Relaxed structures: amorphous Ge79Zn11Ba10 oxide

A learned potential made each cell by melting and quenching, and DFT then relaxed it at 0 K.

A cell of the glass, with its volume free (Ba4Ge28O64Zn4), relaxed in r2SCAN+rVV10:
100
Lattice="11.5686 0 0 0 11.5686 0 0 0 11.5686" pbc="T T T"
Ge 0.495 6.986 0.036
Ge 2.144 9.898 0.133
O 1.933 3.681 0.187
Ge 1.896 1.978 0.508
O 1.587 8.294 0.517
O 4.047 5.527 0.698
Ge 9.367 5.795 0.74
O 0.279 1.357 0.902
O 10.537 7.122 0.972
O 10.771 10.1 1.2
Ge 2.535 4.942 1.295
O 10.037 4.372 1.39
O 1.164 5.995 1.403
O 7.884 6.481 1.413
O 4.206 8.478 1.364
O 7.345 2.144 1.636
O 1.876 10.718 1.687
Ge 0.17 11.394 1.763
O 2.974 1.755 1.906
Zn 8.991 2.947 1.915
Ba 5.526 0.436 2.798
O 2.889 4.378 2.935
Ge 4.512 7.944 2.986
Ba 0.393 8.288 2.97
Ge 7.398 6.301 3.064
O 5.707 6.637 3.313
O 11.34 0.067 3.447
Ge 2.522 2.7 3.37
O 2.982 7.245 3.47
O 0.813 2.698 3.599
O 7.942 4.699 3.569
O 9.917 2.768 3.732
O 4.944 9.416 3.81
O 8.441 7.407 3.961
Ge 11.244 1.565 4.422
O 3.668 2.091 4.515
Ge 9.189 4.075 4.66
O 6.872 1.214 4.765
Zn 3.168 5.968 4.814
O 9.221 9.843 4.84
O 10.503 5.195 5.105
Ge 8.416 8.382 5.391
O 0.626 7.417 5.53
O 9.903 1.097 5.563
Zn 4.429 9.388 5.637
O 0.971 1.214 5.697
O 5.574 3.697 5.669
Ge 6.871 2.497 5.862
O 2.845 4.522 5.893
O 2.049 10.017 5.891
Ge 3.938 3.132 5.998
O 8.334 3.532 6.054
O 3.47 7.72 6.146
Ge 9.598 11.058 6.085
Ge 10.802 6.499 6.21
O 6.898 8.706 6.186
O 9.473 7.56 6.548
Ge 1.89 8.333 6.459
O 5.177 10.839 6.624
Ge 1.046 11.323 6.628
O 11.103 10.425 6.778
Ge 6.697 10.212 7.155
O 8.266 11.009 7.223
O 3.573 2.283 7.425
O 6.72 2.08 7.611
O 11.383 5.976 7.787
O 1.405 8.334 8.135
O 1.78 0.148 8.177
O 7.514 4.841 8.408
Ba 1.835 3.88 8.539
O 9.29 2.622 8.687
Ge 7.598 3.119 8.726
O 6.312 9.953 8.854
Ge 0.38 7.188 8.958
O 7.742 7.613 9.125
Ba 4.706 0.72 9.154
O 10.693 0.037 9.384
O 3.992 4.476 9.489
Ge 0.912 0.467 9.682
Ge 7.624 5.984 9.741
Ge 10.06 1.621 9.878
O 0.203 2.186 9.868
Ge 7.423 9.137 9.987
O 1.137 6.103 10.155
O 4.163 7.334 10.169
O 11.077 8.016 10.206
O 6.834 2.689 10.251
O 8.692 10.142 10.421
O 2.415 1.09 10.647
Ge 4.58 5.629 10.561
O 9.124 5.599 10.577
O 0.937 10.47 10.571
O 6.317 5.701 10.847
Zn 10.483 9.877 10.81
O 3.691 9.993 10.877
Ge 4.706 8.567 11.272
O 9.121 1.494 11.351
O 6.409 8.801 11.383
O 6.089 0.337 11.522
Ge 7.299 1.539 11.558

A cell of the glass, with its volume free (Ba3Ge29O65Zn4), relaxed in r2SCAN+rVV10:
101
Lattice="11.611 0 0 0 11.611 0 0 0 11.611" pbc="T T T"
Ge 3.819 4.052 0.044
O 4.31 2.383 0.069
O 10.065 3.787 0.05
O 6.105 0.227 0.249
O 10.334 0.604 0.186
Ba 0.977 7.868 0.311
Ge 0.446 0.934 0.478
O 0.8 2.596 1.016
O 10.104 9.501 1.122
Ge 11.045 3.599 1.449
O 3.29 4.509 1.667
O 0.84 0.065 1.93
Ba 5.209 8.617 1.891
Ge 6.504 0.311 1.97
O 7.714 1.581 2.015
O 7.995 4.503 2.23
O 11.499 5.118 2.205
O 7.911 7.482 2.28
O 5.54 6.023 2.489
Zn 8.634 9.255 2.498
Zn 11.401 10.17 2.507
O 7.076 10.383 2.459
O 4.965 0.977 2.557
O 10.146 2.699 2.66
O 1.203 8.924 2.745
Ge 8.394 2.906 2.858
Ge 7.294 5.994 2.856
O 3.771 10.337 2.934
Ge 4.393 4.802 3.019
O 5.451 3.495 3.5
Ge 2.537 9.513 3.716
O 10.017 9.869 3.874
Ge 5.083 1.848 4.043
Ge 11.487 5.218 3.998
Ba 1.232 1.39 4.232
O 0.892 6.585 4.193
O 3.325 7.999 4.334
O 3.365 5.164 4.369
O 9.823 5.517 4.548
O 8.361 2.823 4.604
O 7.179 6.047 4.622
O 6.43 1.099 4.833
O 0.197 3.741 4.83
Ge 2.486 6.594 4.931
O 1.973 10.556 5.127
O 3.711 1.989 5.173
Ge 8.641 6.386 5.487
Ge 10.276 9.321 5.502
Zn 10.144 3.101 5.583
O 9.056 8.061 5.816
O 10.728 1.267 5.877
Ge 7.359 2.104 6.01
O 0.243 8.758 6.001
O 2.24 6.443 6.617
O 5.896 2.875 6.746
Ge 1.557 9.753 6.667
O 8.068 0.776 6.925
Ge 4.341 2.048 6.891
O 8.537 3.324 6.874
O 9.823 10.297 6.884
Ge 9.778 0.441 7.079
O 8.157 6.073 7.146
O 4.447 0.313 7.182
O 2.845 8.873 7.363
O 10.802 6.688 7.577
O 1.095 11.031 7.801
O 3.092 2.73 7.906
Ge 8.1 4.543 8.019
Zn 9.325 7.751 7.974
Ge 3.046 7.17 8.084
O 0.891 4.49 8.415
O 3.734 5.478 8.388
O 6.549 10.322 8.501
O 10.413 0.701 8.714
Ge 2.612 4.224 8.735
Ge 5.147 11.362 8.689
Ge 0.25 6.1 8.771
O 6.616 4.583 8.914
O 4.487 7.797 8.933
O 9.493 4.418 9.06
O 1.61 7.152 9.228
O 5.604 1.335 9.336
Ge 0.218 11.412 9.261
O 8.382 8.205 9.443
O 3.979 10.567 9.717
Ge 7.324 9.478 9.849
O 11.188 10.016 10.204
Ge 4.339 8.909 10.26
O 11.013 6.195 10.426
O 1.172 0.671 10.481
O 2.508 4.156 10.524
Ge 9.634 5.119 10.646
Ge 6.699 4.624 10.672
O 8.286 10.671 10.738
O 6.02 8.95 10.919
Ge 5.796 1.715 11.026
O 8.036 5.68 11.15
O 7.026 2.97 11.179
O 5.167 5.158 11.305
Ge 9.893 10.564 11.342
O 3.355 8.459 11.589

A cell of the glass, with its volume free (Ba4Ge28O64Zn4), relaxed in r2SCAN+rVV10:
100
Lattice="11.3909 0 0 0 11.3909 0 0 0 11.3909" pbc="T T T"
Ge 4.124 2.14 0.008
Ge 5.839 0.097 0.195
O 9.795 1.494 0.2
O 0.958 3.049 0.235
O 5.858 1.856 0.38
Ge 10.559 3.094 0.358
Ge 6.584 7.311 0.497
Ge 1.76 7.685 0.5
O 4.002 3.832 0.709
O 2.616 6.16 0.8
Ge 9.945 11.259 0.797
O 5.397 6.054 0.899
O 0.088 10.648 1.393
O 3.164 1.592 1.474
O 10.134 4.144 1.644
Ba 9.787 7.833 1.74
Ge 1.739 2.677 1.778
O 5.443 10.815 1.793
O 6.956 8.35 1.901
O 8.8 10.746 2.002
O 1.493 8.33 2.122
O 0.506 1.697 2.528
Zn 4.622 1.063 2.825
O 1.891 4.008 2.87
Ge 6.16 9.582 2.881
Ge 0.529 0.001 2.964
O 5.695 2.577 3.124
Zn 11.359 4.502 3.073
Ba 4.327 4.87 3.272
O 0.042 6.399 3.31
O 2.067 10.608 3.275
O 8.47 1.434 3.68
Ge 1.286 7.517 3.679
O 4.923 8.61 3.65
O 7.638 4.159 3.896
Ge 8.894 11.041 3.898
Ge 7.159 2.469 4.036
O 8.545 6.654 4.041
O 9.276 9.196 4.021
O 7.068 10.5 4.028
O 10.671 11.333 4.144
O 2.899 7.044 4.262
O 4.539 0.093 4.442
Ge 2.88 11.089 4.76
O 1.959 1.136 5.038
O 10.206 4.525 5.018
Ge 8.563 5.152 4.961
O 0.717 8.626 4.972
Ge 8.677 8.052 5.137
Ge 3.937 8.247 5.066
O 3.944 2.944 5.456
O 0.922 3.257 5.645
O 5.497 5.168 5.748
O 6.666 2.363 5.804
O 3.156 9.659 5.798
O 8.688 11.198 5.836
O 7.105 8.158 5.919
O 0.914 6.198 6.115
Ge 2.397 2.464 6.235
Ge 0.127 4.661 6.232
Ge 5.397 3.492 6.304
O 4.714 7.504 6.407
O 9.808 7.618 6.414
Ge 0.186 7.798 6.44
O 7.904 5.581 6.545
Ba 6.105 11.001 6.476
Ge 6.31 6.614 6.563
Ge 9.621 0.521 7.098
O 9.638 2.28 7.338
O 11.225 11.237 7.336
O 2.59 1.142 7.473
O 2.503 3.854 7.538
O 10.898 4.581 7.88
O 5.277 3.403 8.045
O 0.304 8.104 8.114
Ge 1.171 0.537 8.306
O 6.368 6.795 8.348
O 8.485 0.174 8.461
O 5.065 9.666 8.535
Ge 10.561 3.018 8.656
Ge 3.697 3.8 8.778
O 7.86 8.891 8.98
O 0.435 1.924 9.122
Ba 9.471 6.559 9.137
Ge 6.106 8.39 9.057
O 1.712 10.671 9.349
O 3.905 5.344 9.644
Zn 0.887 8.939 9.688
Ge 8.412 10.384 9.717
Zn 3.563 10.058 9.796
O 3.37 2.475 9.869
O 9.967 3.732 10.155
O 5.638 8.259 10.743
O 2.665 8.602 10.724
O 9.841 10.193 10.711
O 4.292 0.178 10.777
O 7.244 10.788 10.938
O 0.192 7.62 11.075
O 8.12 6.832 11.328
Ge 3.984 5.429 11.388

A cell of the glass, with its volume free (Ba3Ge28O63Zn4), relaxed in r2SCAN+rVV10:
98
Lattice="11.3013 0 0 0 11.3013 0 0 0 11.3013" pbc="T T T"
O 4.17 5.059 0.024
O 7.667 0.782 0.056
O 1.92 3.089 0.067
Ge 2.459 4.722 0.214
O 7.014 9.335 0.232
O 2.561 7.794 0.446
O 9.833 10.595 0.603
O 8.581 7.038 0.716
O 5.987 7.029 0.813
O 1.307 10.072 0.768
O 10.313 4.923 0.929
Ge 3.005 9.46 1.028
Ba 9.65 2.231 1.145
O 6.799 4.559 1.36
Ge 6.101 8.657 1.642
O 1.872 5.296 1.758
Ge 7.342 6.25 1.757
O 4.34 8.64 2.009
O 3.16 10.805 2.371
O 6.142 10.263 2.617
Ge 10.074 5.271 2.695
O 10.822 6.878 2.738
O 7.016 7.701 2.901
O 0.377 0.581 3.11
O 8.402 5.597 3.091
O 7.894 1.218 3.25
O 1.66 8.963 3.166
O 10.395 3.704 3.311
Ge 2.34 4.944 3.403
Ge 1.665 10.775 3.369
O 4.052 5.231 3.59
O 2.022 3.252 3.709
Zn 4.344 9.72 3.696
Ge 0.689 7.639 3.804
Ge 7.257 10.872 3.799
Zn 0.212 2.344 3.937
O 5.834 3.359 4.228
O 1.604 6.241 4.384
Zn 8.136 7.762 4.439
Ge 6.926 2.06 4.508
O 8.146 9.752 4.726
O 6.141 0.502 4.933
O 2.583 11.28 4.884
Ge 4.862 4.62 5.012
O 11.106 8.58 4.969
Zn 2.568 2.109 5.158
O 4.98 8.892 5.264
O 5.735 5.983 5.643
O 0.614 2.17 5.814
O 8.051 2.418 5.791
O 9.066 6.855 5.775
O 3.575 3.875 6.035
Ge 4.997 7.484 6.312
O 2.219 9.161 6.302
Ge 10.353 7.813 6.373
O 3.587 1.315 6.683
Ge 2.728 10.836 6.718
O 3.459 6.821 7.012
O 0.419 7.064 7.227
Ba 6.747 10.31 7.199
Ge 0.252 1.44 7.329
Ge 7.403 2.871 7.337
O 5.691 3.283 7.342
Ge 2.02 7.79 7.349
O 9.654 9.14 7.299
O 1.265 0.025 7.535
Ge 3.989 2.855 7.487
O 9.997 0.644 7.64
O 5.987 7.949 7.643
O 8.256 4.305 7.776
O 3.916 10.325 8.014
O 7.5 1.527 8.434
Ge 10.032 10.375 8.447
O 0.626 2.602 8.586
O 3.224 3.062 9.001
O 2.171 8.14 9.082
O 8.5 10.26 9.364
O 5.639 0.382 9.523
Ge 8.134 4.619 9.486
O 0.017 9.993 9.545
Ge 4.023 11.067 9.645
O 9.465 5.71 9.665
Ba 4.846 7.383 9.826
Ge 1.732 2.146 9.895
O 6.506 5.225 9.896
O 2.582 0.613 10.058
Ge 6.812 1.696 10.105
O 1.664 5.659 10.263
O 8.141 3.125 10.411
Ge 1.43 7.391 10.495
O 0.216 1.258 10.818
O 5.522 2.654 10.853
O 11.054 7.626 10.893
O 4.072 9.847 10.914
Ge 8.26 10.445 11.1
Ge 0.138 10.841 11.087
Ge 9.933 6.334 11.228
Ge 5.762 4.33 11.275

A cell of the glass, with its volume free (Ba4Ge28O64Zn4), relaxed in r2SCAN+rVV10:
100
Lattice="11.0817 0 0 0 11.0817 0 0 0 11.0817" pbc="T T T"
O 3.12 10.051 0.049
Zn 3.89 3.893 0.096
O 8.364 7.558 0.208
O 2.713 7.248 0.334
O 5.495 0.45 0.414
O 7.859 10.487 0.404
Ge 3.736 0.537 0.518
Zn 6.46 2.144 0.618
O 1.785 3.839 0.597
O 5.853 6.299 0.591
O 5.289 8.77 0.582
O 0.732 0.408 0.844
Ge 3.442 8.61 1.23
Ge 6.324 10.106 1.257
O 9.697 2.708 1.354
Zn 1.56 2.007 1.452
O 10.513 5.381 1.555
O 7.546 4.616 1.742
Ge 8.844 8.301 1.687
O 10.469 8.934 1.699
Ge 1.029 4.716 1.887
O 4.453 4.538 2.022
Ge 0.618 10.217 1.99
Ge 9.246 4.249 2.093
O 3.222 0.957 2.241
O 2.003 9.128 2.186
O 7.528 9.275 2.443
O 6.195 2.462 2.485
O 1.934 5.983 2.622
O 4.041 7.664 2.683
O 5.15 10.191 2.66
Ge 6.071 4.223 2.915
Ge 3.759 5.973 2.867
O 0.942 3.251 2.98
O 8.808 7.06 3.008
O 6.044 5.974 3.427
Ge 4.126 0.173 3.587
O 7.453 0.492 3.636
O 0.531 10.622 3.672
O 9.527 4.099 3.826
Ge 7.382 6.878 4.079
Ba 0.615 7.852 4.14
Ge 7.617 9.92 4.324
Ge 6.571 1.865 4.388
Ge 10.856 3.039 4.355
O 3.635 5.134 4.39
O 10.141 1.494 4.478
O 6.421 3.664 4.582
O 9.367 9.633 4.561
O 3.264 10.143 4.641
O 4.916 1.265 4.69
O 6.731 8.373 4.679
Ge 10.504 10.935 5.129
O 2.111 1.439 5.543
O 8.05 6.015 5.464
O 0.565 3.696 5.772
O 7.06 10.374 5.987
Ge 2.398 10.826 6.036
O 7.312 1.953 6.116
Ge 3.528 5.497 6.075
O 0.751 10.118 6.112
O 2.075 6.536 6.2
O 10.625 7.063 6.505
Ge 1.853 2.795 6.645
O 9.705 0.28 6.741
O 4.934 6.178 6.742
O 3.241 3.898 6.798
Ge 7.983 0.496 6.861
Ge 8.95 6.535 6.867
Ba 5.355 8.807 7.149
Ba 6.335 4.122 7.43
Ge 0.908 6.595 7.534
O 3.163 10.418 7.5
O 8.188 7.872 7.64
O 8.942 4.951 7.702
O 1.534 2.219 8.238
O 0.52 5.117 8.351
O 7.43 0.261 8.495
O 1.726 7.594 8.744
Ge 9.887 5.085 9.231
Ba 0.995 10.659 9.152
O 4.433 7.587 9.325
O 6.823 6.113 9.4
O 9.951 6.854 9.366
Zn 1.588 3.692 9.489
Ge 8.573 8.093 9.459
O 9.461 9.629 9.508
O 6.857 8.747 9.557
O 3.097 5.027 9.665
Ge 2.957 6.768 9.763
Ge 8.471 0.05 9.935
O 10.665 3.581 9.878
O 10.021 0.998 9.992
O 7.829 1.88 10.435
Ge 5.893 7.506 10.355
O 8.581 4.477 10.484
Ge 9.444 2.554 10.682
O 5.789 3.699 10.668
O 3.186 1.96 10.812
Ge 6.898 5.075 10.876

A cell of the glass, with its volume free (Ba3Ge29O65Zn4), relaxed in r2SCAN+rVV10:
101
Lattice="11.2671 0 0 0 11.2671 0 0 0 11.2671" pbc="T T T"
Ge 9.185 2.627 0.272
O 5.76 4.498 0.32
Ge 2.087 6.421 0.423
O 3.843 6.736 0.416
O 2.003 11.148 0.629
O 2.528 2.785 0.651
Ge 0.86 3.467 0.753
O 4.307 0.801 0.88
Ge 5.491 6.082 1.041
Ba 7.177 9.443 1.458
Ge 2.625 1.261 1.555
O 11.08 4.414 1.787
Zn 6.196 3.554 1.9
O 6.962 6.686 1.898
O 0.803 1.926 2.048
O 9.189 2.531 1.985
O 9.246 10.754 2.005
O 1.497 6.666 2.057
O 4.825 5.179 2.563
O 11.13 9.049 2.573
O 2.623 9.172 2.608
Ge 9.584 4.115 2.814
O 6.117 1.986 3.006
Ge 1.265 8.122 2.988
O 5.223 10.387 3.058
O 3.152 1.137 3.22
O 7.664 4.237 3.174
O 9.496 5.853 3.232
Ge 4.87 0.847 3.405
Ge 7.767 6.24 3.433
Ge 10.184 10.367 3.375
O 4.793 7.662 3.499
Ge 4.034 9.193 3.647
Ge 0.266 1.946 3.727
O 8.081 8.054 3.742
O 0.044 0.27 4.061
O 10.246 3.113 4.223
Ge 4.919 5.939 4.157
Zn 6.797 3.106 4.583
O 1.603 2.48 4.721
O 1.085 7.666 4.667
O 6.579 6.106 4.769
O 9.463 10.023 4.949
O 5.069 4.013 4.981
O 3.426 5.873 5.128
O 4.914 0.937 5.191
O 3.386 9.756 5.172
Ge 8.214 8.862 5.269
Ge 1.793 6.379 5.574
O 0.782 4.973 5.663
O 6.764 9.737 5.799
Ge 3.895 11.138 6.123
O 7.806 2.699 6.165
Ge 1.329 3.375 6.169
Zn 9.582 3.524 6.172
O 9.282 5.374 6.18
O 4.958 7.755 6.529
Ge 4.464 3.855 6.594
O 8.453 8.045 6.794
O 2.476 0.593 6.868
O 11.208 2.714 7.049
O 2.802 3.476 7.08
O 2.173 6.892 7.2
Ge 5.835 9.145 7.152
Ge 9.311 6.608 7.332
O 5.262 2.538 7.45
Ge 3.884 6.814 7.532
O 4.735 10.46 7.509
Ge 7.03 2.493 7.739
O 4.645 5.235 7.712
O 10.759 7.282 8.106
O 7.31 0.832 8.288
Ge 2.413 0.554 8.616
O 9.334 3.004 8.676
O 8.22 6.189 8.74
O 6.306 8.653 8.792
Ge 10.908 2.175 8.854
O 7.047 3.826 8.882
O 10.2 0.526 9.029
O 1.37 1.903 9.104
O 3.761 7.456 9.156
Ge 8.66 4.55 9.444
Ge 8.465 0.311 9.495
O 2.242 10.326 9.52
O 3.865 0.979 9.557
O 10.47 5.06 9.629
Ge 10.85 6.761 9.825
Zn 8.016 7.995 9.756
Ba 4.13 3.55 9.938
Ge 5.027 8.205 10.044
O 8.339 9.982 10.132
O 1.097 7.409 10.579
O 9.675 7.701 10.717
O 8.228 1.31 10.941
O 10.905 2.577 10.872
Ge 3.528 10.989 10.858
O 6.209 7.308 10.967
O 4.664 9.62 11
O 1.65 4.844 11.071
Ba 11.037 9.967 11.128
O 8.485 4.192 11.18
